Relaxed structures: P63/mmc MnSb(10-10) on Fm-3m TiN(100)

3 cells of MnSb(10-10) on 8 of TiN(100), with [1-210] along [001]; the film is strained by +2.6% and −2.1% in the plane and −0.3% along its normal. The learned potential PET-MAD placed the film on the substrate, for up to three pairs of terminations. DFT then relaxed up to 6 Å on each side of the interface, with the rest of the substrate held and the rest of the film rigid, and the same atoms of each slab alone.

The interface (24 Mn, 48 N, 24 Sb and 48 Ti atoms), relaxed in r2SCAN+rVV10:
144
Lattice="2.9929 2.9929 0 -11.9716 11.9716 0 0 0 40.32" pbc="T T F"
N 0.001 0 6.998
N -2.991 2.992 6.998
N 0.001 2.993 6.998
N -5.984 5.985 6.998
N -2.991 5.985 6.998
N -8.977 8.978 6.998
N -5.984 8.978 6.998
N -8.977 11.971 6.998
Ti -1.496 4.487 7.18
Ti 1.497 4.487 7.18
Ti -4.489 7.48 7.18
Ti -1.496 7.48 7.18
Ti -7.482 10.473 7.18
Ti -4.489 10.473 7.18
Ti -10.475 13.466 7.18
Ti -7.482 13.466 7.18
N 1.496 1.495 9.161
Ti -0.002 2.991 9.181
Ti 2.991 2.991 9.181
N -1.497 4.488 9.161
N 1.496 4.488 9.161
Ti -2.995 5.984 9.181
Ti -0.002 5.984 9.181
N -4.49 7.481 9.161
N -1.497 7.481 9.161
Ti -5.988 8.977 9.181
Ti -2.995 8.977 9.181
N -7.482 10.473 9.161
N -4.49 10.473 9.161
Ti -8.981 11.97 9.181
Ti -5.988 11.97 9.181
N -7.482 13.466 9.161
Ti 1.494 1.496 11.262
N 0 2.992 11.291
N 2.992 2.992 11.291
Ti -1.499 4.489 11.262
Ti 1.494 4.489 11.262
N -2.993 5.984 11.291
N 0 5.985 11.291
Ti -4.492 7.482 11.262
Ti -1.499 7.482 11.262
N -5.986 8.977 11.291
N -2.993 8.977 11.291
Ti -7.485 10.475 11.262
Ti -4.492 10.475 11.262
N -8.979 11.97 11.291
N -5.986 11.97 11.291
Ti -7.485 13.468 11.262
N 1.49 1.491 13.365
Ti -2.995 2.997 13.412
Ti 0 2.992 13.412
Ti 2.986 2.986 13.409
N -4.486 4.494 13.364
N -1.496 4.492 13.368
N 1.495 4.488 13.368
Ti -5.983 5.986 13.412
Ti -2.988 5.992 13.408
N -4.488 7.484 13.368
Ti -5.988 8.98 13.412
N -7.488 10.47 13.365
N -4.491 10.475 13.368
Ti -8.985 11.967 13.409
Ti -5.994 11.965 13.409
N -7.489 13.462 13.366
Ti -1.49 1.496 15.492
Ti 1.475 1.488 15.485
N -2.984 2.998 15.532
N -0.003 2.996 15.535
N 2.98 2.979 15.527
Ti -4.477 4.502 15.483
Ti -1.492 4.495 15.49
N -5.982 5.996 15.532
N -2.982 5.998 15.522
Ti -7.485 7.49 15.492
Ti -4.485 7.489 15.49
N -5.984 8.977 15.535
Ti -7.492 10.455 15.485
N -8.995 11.956 15.526
N -6.001 11.961 15.527
Ti -7.498 13.454 15.485
Ti -2.985 3.007 17.531
Ti -5.973 5.996 17.53
Ti -9.006 11.946 17.515
N -1.497 1.527 17.593
Ti 0.005 2.997 17.567
N -4.447 4.533 17.564
N -1.479 4.49 17.62
Ti -2.976 6.004 17.579
N -7.453 7.483 17.593
N -4.489 7.502 17.62
Ti -5.982 8.985 17.568
N -7.542 10.45 17.562
Ti -6.013 11.956 17.571
N -10.502 13.409 17.561
N -7.508 13.443 17.636
Ti -8.996 14.939 17.571
Sb 1.664 2.727 20.326
Sb -6.246 10.636 20.326
Sb -2.345 6.628 20.383
Mn -0.794 2.169 21.496
Mn -2.865 4.166 21.521
Mn -4.807 6.107 21.521
Mn -6.804 8.178 21.496
Mn -8.735 10.142 21.465
Mn -10.802 12.21 21.465
Sb -8.275 12.669 22.542
Sb -0.327 4.659 22.575
Sb -4.314 8.646 22.574
Sb 0.183 1.172 23.899
Sb -3.808 5.165 23.929
Sb -7.801 9.157 23.898
Mn 0.679 3.673 24.987
Mn -1.31 5.654 24.994
Mn -3.319 7.663 24.994
Mn -5.3 9.652 24.986
Mn -7.308 11.657 24.976
Mn -9.288 13.637 24.976
Sb -1.814 3.169 26.171
Sb -5.804 7.159 26.171
Sb -9.795 11.15 26.171
Sb 1.678 2.67 27.358
Sb -2.313 6.661 27.358
Sb -6.303 10.651 27.358
Mn -0.816 2.171 28.545
Mn -2.811 4.166 28.545
Mn -4.807 6.162 28.545
Mn -6.802 8.157 28.545
Mn -8.797 10.152 28.545
Mn -10.792 12.147 28.545
Sb -0.317 4.665 29.733
Sb -4.308 8.656 29.733
Sb -8.298 12.646 29.733
Sb 0.182 1.174 30.92
Sb -3.809 5.164 30.92
Sb -7.8 9.155 30.92
Mn 0.68 3.668 32.107
Mn -1.315 5.663 32.107
Mn -3.31 7.658 32.107
Mn -5.306 9.653 32.107
Mn -7.301 11.649 32.107
Mn -9.296 13.644 32.107
Sb -1.814 3.169 33.294
Sb -5.804 7.159 33.294
Sb -9.795 11.15 33.294

The strained slab of P63/mmc MnSb(10-10) alone (24 Mn and 24 Sb atoms), relaxed in r2SCAN+rVV10:
48
Lattice="2.9929 2.9929 0 -11.9716 11.9716 0 0 0 26.88" pbc="T T F"
Sb 1.66 2.651 7.001
Sb -2.331 6.642 7.001
Sb -6.321 10.632 7.001
Mn -0.798 2.117 8.164
Mn -2.865 4.183 8.164
Mn -4.789 6.108 8.164
Mn -6.855 8.174 8.164
Mn -8.78 10.098 8.164
Mn -10.846 12.165 8.164
Sb -0.335 4.647 9.198
Sb -4.326 8.637 9.198
Sb -8.316 12.628 9.198
Sb 0.163 1.155 10.583
Sb -3.827 5.146 10.583
Sb -7.818 9.136 10.583
Mn 0.652 3.659 11.655
Mn -1.323 5.634 11.654
Mn -3.338 7.649 11.655
Mn -5.314 9.625 11.654
Mn -7.329 11.64 11.655
Mn -9.304 13.616 11.654
Sb -1.832 3.15 12.846
Sb -5.822 7.141 12.846
Sb -9.813 11.131 12.846
Sb 1.66 2.651 14.034
Sb -2.331 6.642 14.034
Sb -6.321 10.633 14.034
Mn -0.834 2.153 15.221
Mn -2.829 4.148 15.221
Mn -4.825 6.143 15.221
Mn -6.82 8.138 15.221
Mn -8.815 10.134 15.221
Mn -10.811 12.129 15.221
Sb -0.335 4.647 16.408
Sb -4.326 8.637 16.408
Sb -8.316 12.628 16.408
Sb 0.163 1.155 17.595
Sb -3.827 5.146 17.595
Sb -7.818 9.136 17.595
Mn 0.662 3.649 18.782
Mn -1.333 5.644 18.782
Mn -3.328 7.64 18.782
Mn -5.324 9.635 18.782
Mn -7.319 11.63 18.782
Mn -9.314 13.625 18.782
Sb -1.832 3.15 19.969
Sb -5.822 7.141 19.969
Sb -9.813 11.131 19.969
